Relaxed surfaces of CsNd3Te4 (P63/mmc)

Miller indices refer to the conventional cell with roughly a = 4.5 Å, c = 32.9 Å. A slab's termination, or an adsorbate's site, needn't be the most stable one. Unless it was free, the lattice is the bulk crystal's, which may come from another functional.

A (10-13) slab (6 Cs, 18 Nd and 24 Te atoms), relaxed in r2SCAN+rVV10 with the first 27 atoms held:
48
Lattice="4.5423 0 0 2.2712 34.3516 0 0 0 31.1535" pbc="T T F"
Te 2.271 10.304 12.495
Nd 4.542 8.163 13.108
Cs 2.271 20.471 13.422
Te 2.271 6.05 13.732
Te 4.542 17.49 13.728
Nd 4.542 25.113 13.724
Nd 2.271 28.946 13.73
Nd 4.542 32.779 13.735
Cs 4.542 3.07 14.037
Nd 2.271 15.378 14.351
Te 4.542 13.236 14.964
Nd 2.271 11.094 15.577
Te 4.542 22.55 15.579
Te 2.271 26.354 15.574
Te 4.542 30.186 15.58
Te 2.271 33.99 15.575
Te 4.542 8.953 16.19
Nd 2.271 6.811 16.802
Cs 4.542 19.119 17.116
Te 4.542 4.699 17.426
Te 2.271 16.139 17.422
Nd 2.271 23.762 17.418
Nd 4.542 27.595 17.424
Nd 2.271 31.427 17.43
Cs 2.271 1.718 17.732
Nd 4.542 14.026 18.045
Te 2.271 11.884 18.658
Te 4.542 25.451 8.195
Cs 4.542 21.852 9.291
Te 2.271 18.729 9.935
Nd 2.271 26.237 10.014
Nd 4.542 16.811 10.788
Te 2.271 14.516 11.122
Te 4.542 27.737 11.843
Te 2.271 23.815 11.904
Te 2.271 31.643 11.977
Nd 4.542 12.47 12.096
Te 2.271 28.91 19.043
Nd 4.542 9.707 19.059
Te 4.542 24.752 19.403
Te 4.542 32.556 19.47
Te 2.271 7.678 20.04
Nd 4.542 5.42 20.348
Nd 2.271 26.463 20.754
Nd 4.542 29.729 21.039
Te 2.271 3.468 21.227
Cs 4.542 0.468 21.645
Te 2.271 28.72 22.944

A (0001) slab (4 Cs, 12 Nd and 16 Te atoms), relaxed in r2SCAN+rVV10:
32
Lattice="4.5423 0 0 0 7.8675 0 0 0 48.6409" pbc="T T F"
Cs 2.271 1.291 8.467
Te 2.271 3.97 10.848
Te 0 7.834 10.885
Nd 0 2.653 12.6
Nd 2.271 6.535 12.646
Te 2.271 1.316 14.435
Te 0 5.243 14.458
Nd 0 0.004 16.259
Nd 2.271 3.933 16.252
Te 0 2.624 18.055
Te 2.271 6.557 18.051
Nd 2.271 1.306 19.861
Nd 0 5.248 19.859
Te 0 0.001 21.629
Te 2.271 3.935 21.626
Cs 0 2.623 24.318
Cs 2.271 6.557 24.323
Te 0 0.001 27.015
Te 2.271 3.935 27.012
Nd 2.271 1.314 28.782
Nd 0 5.24 28.78
Te 0 2.623 30.59
Te 2.271 6.557 30.586
Nd 2.271 3.938 32.382
Nd 0 7.866 32.389
Te 2.271 1.309 34.183
Te 0 5.25 34.206
Nd 0 2.601 35.995
Nd 2.271 6.587 36.041
Te 0 0.036 37.793
Te 2.271 3.9 37.756
Cs 0 5.225 40.174

A (21-30) slab (14 Cs, 42 Nd and 56 Te atoms), relaxed in r2SCAN+rVV10 with the first 48 atoms held:
112
Lattice="12.0179 0 0 0 32.2609 0 0 0 29.2658" pbc="T T F"
Nd 0 3.601 12.65
Nd 0 12.529 12.65
Te 0 17.931 12.65
Cs 0 24.196 12.65
Te 0 30.46 12.65
Nd 2.575 0 13.146
Te 2.575 5.371 13.146
Te 2.575 10.759 13.146
Nd 2.575 16.13 13.146
Te 2.575 21.502 13.146
Te 2.575 26.89 13.146
Te 5.151 1.801 13.642
Cs 5.151 8.065 13.642
Te 5.151 14.33 13.642
Nd 5.151 19.732 13.642
Nd 5.151 28.659 13.642
Nd 7.726 3.601 14.137
Nd 7.726 12.529 14.137
Te 7.726 17.931 14.137
Cs 7.726 24.196 14.137
Te 7.726 30.46 14.137
Nd 10.301 0 14.633
Te 10.301 5.371 14.633
Te 10.301 10.759 14.633
Nd 10.301 16.13 14.633
Te 10.301 21.502 14.633
Te 10.301 26.89 14.633
Te 0.858 1.801 15.129
Cs 0.858 8.065 15.129
Te 0.858 14.33 15.129
Nd 0.858 19.732 15.129
Nd 0.858 28.659 15.129
Nd 3.434 3.601 15.624
Nd 3.434 12.529 15.624
Te 3.434 17.931 15.624
Cs 3.434 24.196 15.624
Te 3.434 30.46 15.624
Nd 6.009 0 16.12
Te 6.009 5.371 16.12
Te 6.009 10.759 16.12
Nd 6.009 16.13 16.12
Te 6.009 21.502 16.12
Te 6.009 26.89 16.12
Te 8.584 1.801 16.615
Cs 8.584 8.065 16.615
Te 8.584 14.33 16.615
Nd 8.584 19.732 16.615
Nd 8.584 28.659 16.615
Cs 1.263 24.196 7.965
Te 3.634 21.183 8.542
Te 3.634 27.208 8.542
Cs 8.688 24.196 9.446
Te 8.603 17.8 9.601
Nd 6.017 19.59 9.621
Nd 6.017 28.801 9.621
Te 8.603 30.592 9.601
Te 11.282 21.464 10.044
Te 11.282 26.928 10.044
Nd 11.046 0.085 10.534
Te 1.658 1.868 10.545
Te 1.658 14.262 10.545
Nd 11.046 16.045 10.534
Nd 1.836 19.869 10.717
Nd 1.836 28.523 10.717
Cs 4.269 24.196 10.926
Te 4.253 17.758 11.138
Te 4.253 30.633 11.138
Nd 4.216 3.572 11.44
Nd 4.216 12.558 11.44
Te 6.757 5.202 11.538
Te 6.757 10.929 11.538
Te 6.944 21.581 11.684
Te 6.944 26.81 11.684
Nd 6.974 16.169 11.812
Nd 6.974 32.223 11.812
Cs 9.169 8.065 11.893
Nd 9.547 19.772 12.037
Nd 9.547 28.62 12.037
Te 9.391 1.952 12.125
Te 9.391 14.179 12.125
Te 11.211 18.082 17.141
Te 11.211 30.309 17.141
Nd 11.055 3.641 17.229
Nd 11.055 12.489 17.229
Cs 11.433 24.196 17.373
Nd 1.611 0.038 17.454
Nd 1.611 16.092 17.454
Te 1.64 5.451 17.582
Te 1.64 10.679 17.582
Te 1.827 21.332 17.728
Te 1.827 27.059 17.728
Nd 4.369 19.703 17.826
Nd 4.369 28.688 17.826
Te 4.331 1.628 18.128
Te 4.331 14.503 18.128
Cs 4.315 8.065 18.34
Nd 6.748 3.738 18.549
Nd 6.748 12.392 18.549
Nd 9.556 16.216 18.732
Te 6.926 17.998 18.721
Te 6.926 30.393 18.721
Nd 9.556 32.176 18.732
Te 9.32 5.333 19.222
Te 9.32 10.797 19.222
Nd 2.567 3.459 19.645
Nd 2.567 12.671 19.645
Te 11.999 1.669 19.665
Te 11.999 14.461 19.665
Cs 11.914 8.065 19.82
Te 4.951 5.052 20.724
Te 4.951 11.078 20.724
Cs 7.321 8.065 21.301

A (21-33) slab (14 Cs, 42 Nd and 56 Te atoms), relaxed in r2SCAN+rVV10 with the first 53 atoms held:
112
Lattice="12.0179 0 0 0.8584 32.5678 0 0 0 29.6338" pbc="T T F"
Te 5.151 0.697 12.609
Te 2.575 4.302 12.607
Nd 6.867 15.164 12.608
Te 11.159 26.025 12.608
Te 8.584 29.63 12.607
Te 9.443 13.312 12.852
Nd 12.018 11.461 13.096
Cs 4.292 23.221 13.221
Nd 7.726 2.413 13.346
Te 2.575 9.64 13.345
Te 6.867 20.484 13.343
Nd 1.717 27.711 13.342
Nd 11.159 31.346 13.344
Cs 5.151 6.903 13.467
Nd 9.443 18.663 13.592
Te 12.018 16.812 13.836
Te 0.858 0.494 14.082
Te 10.301 4.099 14.08
Nd 2.575 14.96 14.08
Te 6.867 25.822 14.081
Te 4.292 29.427 14.079
Te 5.151 13.109 14.325
Nd 7.726 11.257 14.569
Cs 12.018 23.017 14.694
Nd 3.434 2.21 14.819
Te 10.301 9.436 14.818
Te 2.575 20.281 14.816
Nd 9.443 27.507 14.815
Nd 6.867 31.142 14.817
Cs 0.858 6.7 14.94
Nd 5.151 18.46 15.065
Te 7.726 16.608 15.309
Te 8.584 0.29 15.554
Te 6.009 3.895 15.553
Nd 10.301 14.757 15.553
Te 2.575 25.618 15.554
Te 12.018 29.223 15.552
Te 0.858 12.905 15.798
Nd 3.434 11.053 16.042
Cs 7.726 22.814 16.167
Nd 11.159 2.006 16.292
Te 6.009 9.232 16.29
Te 10.301 20.077 16.289
Nd 5.151 27.303 16.287
Nd 2.575 30.939 16.29
Cs 8.584 6.496 16.412
Nd 0.858 18.256 16.537
Te 3.434 16.404 16.782
Te 4.292 0.087 17.027
Te 1.717 3.691 17.025
Nd 6.009 14.553 17.026
Te 10.301 25.415 17.027
Te 7.726 29.019 17.025
Te 12.229 27.125 8.062
Cs 5.508 23.732 8.444
Te 7.94 20.793 8.719
Te 0.88 17.301 9.329
Nd 2.603 28.423 9.368
Nd 10.322 19.078 9.585
Te 7.816 26.582 9.562
Te 5.191 30.209 9.611
Te 5.958 13.688 9.805
Cs 0.753 23.754 9.814
Nd 3.341 15.475 10.064
Cs 1.823 7.658 10.34
Te 11.019 10.175 10.277
Te 3.54 20.892 10.269
Nd 10.414 27.976 10.399
Nd 8.416 11.79 10.496
Nd 6.124 19.237 10.695
Nd 7.708 31.778 10.719
Te 8.536 17.07 10.841
Te 9.449 1.036 11.023
Te 3.498 26.134 11.118
Te 0.826 30.004 11.142
Te 1.631 13.396 11.317
Nd 11.247 15.397 11.293
Cs 8.563 23.446 11.534
Te 6.672 9.75 11.842
Nd 4.28 11.839 11.798
Nd 6.095 27.881 11.753
Cs 9.422 7.29 11.892
Te 11.241 20.753 11.906
Nd 1.829 18.917 11.997
Nd 3.531 31.488 12.024
Nd 12.029 2.57 12.165
Te 4.357 17.085 12.395
Te 8.693 12.839 17.335
Nd 11.103 10.663 17.462
Nd 0.811 27.113 17.466
Nd 10.202 30.79 17.603
Nd 8.643 18.066 17.738
Te 1.698 9.089 17.825
Nd 6.765 1.849 17.903
Te 6.09 19.735 17.876
Cs 3.36 22.27 17.854
Nd 1.798 14.415 18.198
Cs 4.383 6.24 18.298
Te 11.212 16.256 18.389
Te 9.388 3.544 18.455
Te 0.873 32.283 18.505
Nd 6.916 10.86 18.633
Te 3.416 28.685 18.598
Te 4.293 12.601 18.863
Nd 6.024 30.503 18.911
Nd 2.438 1.757 19.251
Te 9.28 9.066 19.374
Cs 11.878 6.123 19.903
Te 8.553 32.066 20.009
Te 5.049 3.024 20.101
Nd 10.259 1.332 20.288
Te 0.629 2.656 21.545

A (21-32) slab (14 Cs, 42 Nd and 56 Te atoms), relaxed in r2SCAN+rVV10 with the first 52 atoms held:
112
Lattice="12.0179 0 0 -3.4337 32.3976 0 0 0 29.2104" pbc="T T F"
Te 9.443 1.202 12.303
Nd 4.292 11.976 12.301
Nd 1.717 19.194 12.468
Te 8.584 29.968 12.466
Te 6.867 10.168 12.632
Te -0.858 26.367 12.632
Te 4.292 17.355 12.796
Cs 9.443 7.44 12.878
Nd 0 2.949 12.962
Nd 6.867 15.516 13.125
Nd -0.858 31.715 13.125
Nd 1.717 28.084 13.288
Cs 4.292 23.593 13.371
Te 9.443 13.678 13.453
Te 2.575 4.666 13.618
Te 6.867 20.865 13.618
Te 5.151 1.065 13.783
Nd 0 11.839 13.781
Nd 9.443 19.057 13.949
Te 4.292 29.831 13.946
Te 2.575 10.032 14.112
Te 6.867 26.23 14.112
Te 0 17.218 14.277
Nd 7.726 2.813 14.442
Cs 5.151 7.303 14.358
Nd 2.575 15.38 14.605
Nd 6.867 31.579 14.605
Nd -2.575 27.947 14.768
Te 5.151 13.542 14.933
Cs 0 23.457 14.852
Te 10.301 4.53 15.098
Te 2.575 20.728 15.098
Te 0.858 0.929 15.264
Nd 7.726 11.703 15.262
Nd 5.151 18.921 15.429
Te 0 29.695 15.427
Te 10.301 9.895 15.593
Te 2.575 26.094 15.593
Cs 0.858 7.167 15.839
Te 7.726 17.082 15.757
Nd 3.434 2.676 15.923
Nd 10.301 15.244 16.086
Nd 2.575 31.442 16.086
Nd 5.151 27.811 16.249
Cs 7.726 23.32 16.332
Te 0.858 13.405 16.414
Te 6.009 4.393 16.579
Te -1.717 20.592 16.579
Te 8.584 0.792 16.745
Nd 3.434 11.566 16.742
Nd 0.858 18.784 16.91
Te 7.726 29.558 16.908
Te 0.2 27.23 8.047
Cs 5.471 23.847 8.613
Te 7.912 20.932 9.004
Nd 2.588 28.599 9.287
Te 5.169 30.396 9.44
Te 7.801 26.779 9.558
Te 0.882 17.496 9.761
Nd -1.703 19.277 9.935
Cs 0.758 23.948 9.956
Nd -1.614 28.204 10.33
Te 5.967 13.885 10.366
Nd 3.327 15.664 10.523
Nd 7.673 32.006 10.475
Te 3.489 21.077 10.59
Te 1.678 1.434 10.693
Nd 6.085 19.481 11.049
Te 0.814 30.268 10.983
Te -0.955 10.396 11.055
Nd 8.529 12.1 11.101
Te 3.493 26.401 11.145
Cs 1.828 7.911 11.158
Te 8.535 17.326 11.277
Cs 8.548 23.741 11.663
Nd 6.089 28.184 11.688
Nd 4.248 3.02 11.752
Nd -0.751 15.674 11.802
Nd 3.524 31.789 11.796
Te 1.661 13.655 11.919
Te 6.772 4.67 11.991
Te -0.81 21.084 12.172
Te 5.961 9.676 17.038
Te -1.621 26.09 17.219
Te 3.489 17.105 17.292
Nd 5.901 15.086 17.408
Nd -1.808 31.369 17.414
Nd 11.079 2.576 17.523
Cs 8.621 7.019 17.548
Nd 0.902 27.74 17.458
Te 8.633 13.434 17.933
Te 1.657 4.359 18.065
Nd 8.639 18.66 18.109
Cs 3.322 22.849 18.052
Te 4.337 0.492 18.227
Nd -0.935 11.279 18.161
Te 6.106 20.364 18.155
Te 3.472 29.326 18.517
Te 1.662 9.683 18.62
Nd 1.823 15.096 18.688
Nd 6.061 31.151 18.736
Te -0.816 16.875 18.845
Nd 6.765 2.556 18.88
Cs 4.392 6.812 19.255
Nd 6.854 11.483 19.276
Te 4.269 13.264 19.45
Te 9.367 3.981 19.652
Te -0.019 0.364 19.771
Nd 2.563 2.161 19.924
Te 9.257 9.828 20.206
Cs -0.321 6.913 20.598
Te 4.95 3.53 21.163

A (21-31) slab (14 Cs, 42 Nd and 56 Te atoms), relaxed in r2SCAN+rVV10 with the first 51 atoms held:
112
Lattice="12.0179 0 0 4.2921 32.2951 0 0 0 29.3757" pbc="T T F"
Te 12.018 17.592 12.357
Nd 9.443 28.332 12.356
Te 2.575 10.406 12.522
Te 5.151 1.434 12.605
Cs 12.018 23.851 12.646
Nd 2.575 15.771 12.77
Cs 5.151 7.692 12.893
Te 12.018 30.109 12.934
Te 14.593 21.136 13.017
Nd 7.726 3.21 13.183
Te 5.151 13.95 13.182
Te 14.593 26.519 13.265
Nd 5.151 19.346 13.43
Nd 14.593 31.884 13.512
Nd 7.726 12.128 13.594
Te 10.301 4.955 13.759
Te 7.726 17.524 13.843
Nd 5.151 28.264 13.841
Te 10.301 10.337 14.007
Te 0.858 1.365 14.09
Cs 7.726 23.782 14.131
Nd 10.301 15.703 14.255
Cs 12.876 7.623 14.379
Te 7.726 30.04 14.419
Te 10.301 21.068 14.502
Nd 3.434 3.141 14.668
Te 12.876 13.881 14.667
Te 10.301 26.451 14.75
Nd 12.876 19.277 14.916
Nd 10.301 31.816 14.997
Nd 3.434 12.059 15.079
Te 6.009 4.886 15.245
Te 3.434 17.456 15.328
Nd 12.876 28.196 15.327
Te 6.009 10.269 15.493
Te 8.584 1.297 15.575
Cs 3.434 23.714 15.616
Nd 6.009 15.634 15.74
Cs 8.584 7.555 15.864
Te 15.452 29.972 15.905
Te 6.009 21 15.987
Nd 11.159 3.073 16.153
Te 8.584 13.813 16.152
Te 6.009 26.382 16.235
Nd 8.584 19.209 16.401
Nd 6.009 31.747 16.483
Nd 11.159 11.991 16.564
Te 1.717 4.818 16.73
Te 11.159 17.387 16.813
Nd 8.584 28.127 16.812
Te 1.717 10.2 16.978
Cs 13.246 24.082 7.992
Te 3.628 21.031 8.403
Te 3.612 27.045 8.682
Te 8.604 17.599 9.299
Nd 6.018 19.391 9.404
Cs 8.681 24.009 9.453
Nd 6.003 28.579 9.835
Te 11.274 21.243 9.918
Te 8.593 30.359 9.892
Te 13.697 14.038 10.097
Nd 11.054 15.807 10.154
Te 11.22 26.719 10.225
Nd 13.848 19.621 10.512
Te 4.25 17.497 10.84
Te 6.767 10.569 10.932
Nd 4.231 12.269 10.904
Cs 4.257 23.926 10.919
Nd 13.809 28.243 10.909
Nd 11.088 32.034 10.851
Te 9.388 1.588 10.984
Cs 9.653 8.202 11.076
Nd 6.97 15.875 11.433
Te 4.224 30.335 11.422
Te 6.94 21.284 11.56
Te 9.384 13.874 11.65
Nd 9.54 19.453 11.826
Te 6.912 26.489 11.807
Nd 11.967 3.221 11.97
Te 2.47 4.885 12.129
Nd 6.945 31.88 12.17
Nd 12.068 12.36 12.273
Te 4.225 1.291 17.055
Nd 13.653 15.498 17.075
Cs 11.425 23.63 17.379
Te 11.201 29.739 17.417
Cs 4.328 7.496 17.591
Nd 4.37 19.121 17.609
Te 13.82 20.721 17.595
Nd 6.765 3.033 17.749
Te 4.371 13.908 17.681
Te 13.841 26.47 17.846
Nd 13.603 31.706 17.803
Nd 6.808 11.766 17.998
Nd 4.364 28.094 18.021
Te 9.366 4.843 18.209
Nd 9.517 15.534 18.406
Te 6.924 17.377 18.43
Te 9.402 10.181 18.521
Te 12.036 0.989 18.552
Te 6.906 29.767 18.988
Nd 9.519 31.554 19.044
Nd 2.432 3.114 19.139
Nd 2.602 12.058 19.156
Te 12.004 13.793 19.216
Cs 12.11 7.374 19.274
Te 5.057 4.539 19.823
Te 7.685 0.923 20.083
Te 4.995 10.413 20.126
Nd 10.256 2.734 20.17
Cs 7.416 7.504 20.638
Te 0.606 4.188 21.354

A (11-22) slab (10 Cs, 30 Nd and 40 Te atoms), relaxed in r2SCAN+rVV10:
80
Lattice="7.8675 0 0 0 32.5791 0 0 0 27.6249" pbc="T T F"
Te 6.619 1.447 8.441
Te 5.315 17.56 8.563
Te 3.684 4.918 8.658
Te 0.285 20.963 8.706
Nd 0.074 15.96 8.828
Cs 5.626 23.863 8.844
Cs 6.278 7.764 8.863
Nd 1.2 3.193 9.076
Nd 2.764 19.276 9.221
Te 0.239 26.757 9.39
Te 3.75 10.507 9.51
Te 5.226 30.131 10.063
Nd 2.721 28.296 10.234
Nd 1.345 12.19 10.264
Te 6.467 13.773 10.266
Nd 3.938 15.631 10.649
Nd 7.622 32.062 10.621
Te 2.555 1.046 10.652
Nd 5.061 3.056 10.712
Nd 6.736 19.286 10.946
Te 1.373 17.413 11.101
Te 7.664 4.836 11.17
Te 4.122 21.043 11.258
Cs 1.324 23.594 11.322
Cs 2.597 7.411 11.371
Te 4.115 26.113 11.769
Te 7.748 9.961 11.879
Nd 6.705 27.935 11.915
Nd 5.078 11.628 12.112
Te 1.283 29.851 12.371
Te 2.61 13.534 12.644
Nd 3.923 31.58 12.6
Nd 7.855 15.276 12.833
Te 6.383 0.993 12.953
Te 5.322 17.198 13.07
Nd 1.205 2.697 13.192
Te 3.823 4.412 13.354
Nd 2.705 19.008 13.359
Te 0.083 20.714 13.547
Cs 6.426 7.036 13.812
Cs 5.37 23.326 13.812
Te 0.083 25.938 14.078
Te 3.823 9.661 14.271
Nd 2.705 27.644 14.266
Nd 1.205 11.376 14.433
Te 5.322 29.454 14.555
Te 6.383 13.08 14.672
Nd 7.855 31.376 14.791
Te 2.61 0.539 14.981
Nd 3.923 15.072 15.025
Te 1.283 16.802 15.253
Nd 5.078 2.445 15.513
Te 7.748 4.112 15.746
Nd 6.705 18.717 15.71
Te 4.115 20.539 15.856
Cs 2.597 6.662 16.253
Cs 1.324 23.058 16.303
Te 4.122 25.609 16.367
Te 7.664 9.237 16.455
Te 1.373 29.239 16.524
Nd 6.736 27.366 16.679
Nd 5.061 11.017 16.913
Te 2.555 13.027 16.973
Nd 7.622 14.59 17.004
Nd 3.938 31.021 16.976
Te 6.467 0.3 17.359
Nd 1.345 1.883 17.361
Nd 2.721 18.356 17.391
Te 5.226 16.521 17.562
Te 3.75 3.566 18.114
Te 0.239 19.895 18.235
Nd 2.764 27.376 18.404
Nd 1.2 10.88 18.549
Cs 6.278 6.309 18.762
Cs 5.626 22.789 18.781
Nd 0.074 30.692 18.797
Te 0.285 25.689 18.919
Te 3.684 9.155 18.967
Te 5.315 29.092 19.062
Te 6.619 12.626 19.184
